Relaxed structures from a DFT study of the aqueous cleavage of the Si-O bond of Si(OSiH3)3-OH (a cluster model of SiO2) by H2F3⁻; 3 further explicit waters

They can include metastable forms and fragments. Learned potentials proposed many of the starting structures.

The reactants' complex (3 F, 18 H, 7 O and 4 Si atoms, charge -1, singlet), relaxed in B3LYP-D4 in a continuum of water:
32
pbc="F F F"
Si -3.832 2.324 -0.441
O -2.511 1.507 0.119
Si -1.112 0.79 -0.286
O -1.273 -0.818 -0.013
Si -2.444 -1.892 0.471
O -0.825 1.049 -1.857
Si -0.26 0.499 -3.304
O 0.143 1.368 0.556
F 4.27 -0.896 2.537
F 0.559 0.405 2.838
F 4.706 0.56 0.815
O 2.512 0.521 -0.799
O 1.846 -1.543 2.381
O 1.435 -1.921 -0.171
H -4.863 2.289 0.62
H -3.461 3.726 -0.742
H -4.343 1.67 -1.669
H -2.827 -1.614 1.874
H -3.631 -1.765 -0.407
H -1.859 -3.245 0.356
H 0.879 1.344 -3.727
H 0.176 -0.911 -3.172
H -1.351 0.596 -4.301
H 0.3 1.017 1.495
H 0.486 -1.706 -0.243
H 4.514 -0.121 1.627
H 3.306 0.587 -0.225
H 1.798 0.976 -0.308
H 2.83 -1.298 2.468
H 1.689 -1.749 1.398
H 1.889 -1.102 -0.499
H 1.254 -0.646 2.61

The products' complex (3 F, 18 H, 7 O and 4 Si atoms, charge -1, singlet), relaxed in B3LYP-D4 in a continuum of water:
32
pbc="F F F"
Si 1.894 0.408 2.346
O 1.63 0.395 0.709
Si 1.12 -0.836 -0.31
O 2.21 -1.947 -0.889
Si 2.772 -3.392 -0.335
O -0.506 -0.966 -0.682
Si -1.746 -1.754 0.08
O 0.531 2.831 -0.008
F -0.02 3.172 -2.306
F 0.851 -1.851 1.107
F 1.361 0.16 -1.653
O -3.431 1.662 -0.734
O -1.713 2.195 1.307
O -1.548 0.869 -2.542
H 2.884 -0.619 2.746
H 2.441 1.751 2.656
H 0.634 0.223 3.104
H 3.473 -3.247 0.963
H 1.682 -4.389 -0.197
H 3.741 -3.887 -1.344
H -1.985 -1.206 1.436
H -1.5 -3.213 0.16
H -2.952 -1.52 -0.749
H 0.232 3.021 -1.301
H -1.545 1.381 1.805
H -0.984 1.669 -2.568
H -0.315 2.632 0.487
H -2.375 1.944 0.612
H 1.06 2.006 0.098
H -4.038 0.921 -0.589
H -1.057 0.238 -1.972
H -2.802 1.348 -1.435

An intermediate (3 F, 18 H, 7 O and 4 Si atoms, charge -1, singlet), relaxed in B3LYP-D4 in a continuum of water:
32
pbc="F F F"
Si 1.13 0.456 -3.155
O -0.26 0.226 -2.307
Si -0.655 0.115 -0.689
O -0.549 -1.369 0.097
Si -1.681 -2.576 0.182
O -2.34 -0.116 -1.057
Si -3.171 -0.108 -2.463
O -0.974 1.48 0.252
F 3.549 -0.877 2.338
F 1.923 2.741 2.905
F 1.038 0.375 -0.295
O 0.779 -1.187 2.573
O 3.147 1.154 1.124
O -0.002 1.378 2.767
H 1.756 1.764 -2.841
H 2.111 -0.629 -2.906
H 0.761 0.44 -4.592
H -2.108 -3.032 -1.161
H -2.863 -2.182 0.983
H -1.005 -3.705 0.87
H -3.083 1.201 -3.163
H -2.726 -1.17 -3.402
H -4.6 -0.358 -2.139
H -1.92 1.688 0.274
H 1.029 2.127 2.854
H 2.369 0.929 0.561
H 1.755 -1.193 2.507
H 0.454 -1.307 1.654
H 3.408 0.009 1.818
H 2.801 1.814 1.772
H -0.381 1.484 1.852
H 0.307 0.426 2.79

An intermediate (3 F, 18 H, 7 O and 4 Si atoms, charge -1, singlet), relaxed in B3LYP-D4 in a continuum of water:
32
pbc="F F F"
Si -0.165 2.62 2.702
O 0.342 1.666 1.456
Si -0.33 1.149 0.039
O -1.237 -0.251 0.043
Si -2.881 -0.475 -0.012
O -0.039 1.872 -1.418
Si -0.816 3.004 -2.331
O 1.216 0.175 -0.235
F 3.695 -2.724 0.577
F -1.744 2.116 0.292
F 2.305 -1.182 1.627
O 1.23 -1.428 -2.287
O 1.442 -3.694 -0.809
O -0.027 -2.53 1.252
H -0.403 4.012 2.25
H -1.402 2.081 3.318
H 0.92 2.617 3.711
H -3.533 -0.006 1.232
H -3.082 -1.938 -0.142
H -3.471 0.209 -1.185
H -0.889 4.305 -1.623
H -2.184 2.559 -2.689
H -0.021 3.172 -3.571
H 1.22 -0.43 -1.049
H 2.324 -3.521 -0.423
H 3.097 -2.025 1.058
H 1.628 -0.329 0.534
H 1.276 -2.314 -1.836
H 0.827 -3.392 -0.097
H 0.373 -1.415 -2.74
H 0.803 -2.111 1.568
H -0.475 -1.792 0.791
